Relaxed crystal structures

Mn3CuAl4 (Pmmm), relaxed in r2SCAN:
{"group": "Pmmm", "cell": {"a": 3.441, "b": 3.936, "c": 7.98}, "sites": [["Mn", "1a", 0, 0, 0], ["Mn", "2r", 0, 0.5, 0.2518], ["Cu", "1c", 0, 0, 0.5], ["Al", "1f", 0.5, 0.5, 0], ["Al", "1h", 0.5, 0.5, 0.5], ["Al", "2s", 0.5, 0, 0.2473]]}

Fe3GaAl2 (P4/mmm), relaxed in r2SCAN:
{"group": "P4/mmm", "cell": {"a": 2.618, "c": 11.212}, "sites": [["Fe", "1a", 0, 0, 0], ["Fe", "2g", 0, 0, 0.3328], ["Ga", "1d", 0.5, 0.5, 0.5], ["Al", "2h", 0.5, 0.5, 0.1663]]}

Fe5Al3B2 (P4/mbm), relaxed in r2SCAN:
{"group": "P4/mbm", "cell": {"a": 8.658, "c": 2.866}, "sites": [["Fe", "2c", 0, 0.5, 0.5], ["Fe", "8j", 0.0664, 0.2182, 0.5], ["Al", "2a", 0, 0, 0], ["Al", "4g", 0.1773, 0.6773, 0], ["B", "4g", 0.3761, 0.8761, 0]]}

SmFe2Al (Pmma), relaxed in r2SCAN:
{"group": "Pmma", "cell": {"a": 5.092, "b": 3.977, "c": 7.061}, "sites": [["Sm", "2e", 0.25, 0, 0.3173], ["Fe", "2b", 0, 0.5, 0], ["Fe", "2e", 0.25, 0, 0.9083], ["Al", "2f", 0.25, 0.5, 0.6797]]}
